Relaxed structures: NaAgCd2In2S6

In NaAgCd2In2S6, a fraction x of the Cd atoms was replaced by Zn. Every composition used one cell of 12 atoms with 2 of these sites, and the atoms and the lattice relaxed.

NaAgCd2In2S6 (Pm), relaxed in PBEsol (VASP):
{"group": "Pm", "cell": {"a": 5.932, "b": 4.073, "c": 12.436, "beta": 90.06}, "sites": [["Ag", "1b", 0.5047, 0.5, 0.5013], ["Cd", "1a", 0.0029, 0, 0.3406], ["Cd", "1b", 0.509, 0.5, 0.8304], ["In", "1a", 0.0215, 0, 0.6579], ["In", "1b", 0.5172, 0.5, 0.17], ["Na", "1a", 0.0093, 0, 0.9993], ["S", "1a", 0.2593, 0, 0.4994], ["S", "1a", 0.2601, 0, 0.8192], ["S", "1a", 0.2698, 0, 0.1792], ["S", "1b", 0.7232, 0.5, 0.0028], ["S", "1b", 0.7506, 0.5, 0.3348], ["S", "1b", 0.7682, 0.5, 0.6632]]}

NaAgCd2In2S6 (Pm), relaxed in r2SCAN (VASP):
{"group": "Pm", "cell": {"a": 5.992, "b": 4.097, "c": 12.513, "beta": 90.02}, "sites": [["Ag", "1b", 0.5066, 0.5, 0.501], ["Cd", "1a", 0.0034, 0, 0.3396], ["Cd", "1b", 0.5081, 0.5, 0.8317], ["In", "1a", 0.0213, 0, 0.6594], ["In", "1b", 0.5169, 0.5, 0.1686], ["Na", "1a", 0.0082, 0, 0.9994], ["S", "1a", 0.2529, 0, 0.5004], ["S", "1a", 0.2582, 0, 0.82], ["S", "1a", 0.2718, 0, 0.1775], ["S", "1b", 0.7253, 0.5, 0.0032], ["S", "1b", 0.7513, 0.5, 0.3314], ["S", "1b", 0.772, 0.5, 0.6656]]}

NaAgCd2In2S6 (Pm), relaxed in vdW-DF-C09 (SIESTA):
{"group": "Pm", "cell": {"a": 5.969, "b": 4.096, "c": 12.497, "beta": 90.03}, "sites": [["Ag", "1b", 0.5045, 0.5, 0.5014], ["Cd", "1a", 0.0026, 0, 0.3402], ["Cd", "1b", 0.5096, 0.5, 0.831], ["In", "1a", 0.0221, 0, 0.6585], ["In", "1b", 0.517, 0.5, 0.1692], ["Na", "1a", 0.0091, 0, 0.9992], ["S", "1a", 0.2585, 0, 0.4987], ["S", "1a", 0.2599, 0, 0.8214], ["S", "1a", 0.2659, 0, 0.1775], ["S", "1b", 0.7287, 0.5, 0.0022], ["S", "1b", 0.7514, 0.5, 0.3348], ["S", "1b", 0.7666, 0.5, 0.6639]]}

NaAgZnCdIn2S6 (Pm), relaxed in r2SCAN (VASP):
{"group": "Pm", "cell": {"a": 5.855, "b": 4.029, "c": 12.439, "beta": 90.0}, "sites": [["Ag", "1b", 0.5094, 0.5, 0.4888], ["Cd", "1b", 0.5058, 0.5, 0.8333], ["In", "1a", 0.0152, 0, 0.6531], ["In", "1b", 0.5205, 0.5, 0.1779], ["Na", "1a", 0.0146, 0, 0.005], ["S", "1a", 0.2409, 0, 0.4894], ["S", "1a", 0.246, 0, 0.8178], ["S", "1a", 0.2648, 0, 0.1914], ["S", "1b", 0.7191, 0.5, 0.0075], ["S", "1b", 0.7581, 0.5, 0.6618], ["S", "1b", 0.7923, 0.5, 0.3314], ["Zn", "1a", 0.0091, 0, 0.3405]]}

NaAgZnCdIn2S6 (Pm), relaxed in vdW-DF-C09 (SIESTA):
{"group": "Pm", "cell": {"a": 5.836, "b": 4.033, "c": 12.457, "beta": 90.03}, "sites": [["Ag", "1b", 0.5078, 0.5, 0.489], ["Cd", "1b", 0.5067, 0.5, 0.8328], ["In", "1a", 0.0151, 0, 0.6527], ["In", "1b", 0.5208, 0.5, 0.1775], ["Na", "1a", 0.0174, 0, 0.0046], ["S", "1a", 0.2472, 0, 0.8192], ["S", "1a", 0.2479, 0, 0.4893], ["S", "1a", 0.2593, 0, 0.1904], ["S", "1b", 0.7234, 0.5, 0.0061], ["S", "1b", 0.752, 0.5, 0.6605], ["S", "1b", 0.7898, 0.5, 0.3343], ["Zn", "1a", 0.0084, 0, 0.3418]]}

NaAgZn2In2S6 (Pm), relaxed in r2SCAN (VASP):
{"group": "Pm", "cell": {"a": 5.832, "b": 3.963, "c": 12.142, "beta": 90.12}, "sites": [["Ag", "1b", 0.5147, 0.5, 0.497], ["In", "1a", 0.0174, 0, 0.6618], ["In", "1b", 0.5167, 0.5, 0.171], ["Na", "1a", 0.0111, 0, 0.996], ["S", "1a", 0.2366, 0, 0.4923], ["S", "1a", 0.2568, 0, 0.1864], ["S", "1a", 0.2877, 0, 0.8186], ["S", "1b", 0.7091, 0.5, 0.9945], ["S", "1b", 0.7546, 0.5, 0.6767], ["S", "1b", 0.7842, 0.5, 0.3303], ["Zn", "1a", 0.005, 0, 0.34], ["Zn", "1b", 0.5019, 0.5, 0.8335]]}
